Relaxed crystal structures

Gd3CoAl3Si2 (P-62m), relaxed in r2SCAN:
{"group": "P-62m", "cell": {"a": 6.893, "c": 4.198}, "sites": [["Gd", "3f", 0.4046, 0, 0], ["Co", "1a", 0, 0, 0], ["Al", "3g", 0.7702, 0, 0.5], ["Si", "2d", "1/3", "2/3", 0.5]]}

MnCo2Ga4 (R-3m), relaxed in r2SCAN:
{"group": "R-3m", "cell": {"a": 4.072, "c": 19.466}, "sites": [["Mn", "3a", 0, 0, 0], ["Co", "6c", 0, 0, 0.2582], ["Ga", "6c", 0, 0, 0.1333], ["Ga", "6c", 0, 0, 0.3886]]}

Sc2CoZn (P4/mmm), relaxed in r2SCAN:
{"group": "P4/mmm", "cell": {"a": 3.206, "c": 6.665}, "sites": [["Sc", "2g", 0, 0, 0.2292], ["Co", "1c", 0.5, 0.5, 0], ["Zn", "1d", 0.5, 0.5, 0.5]]}
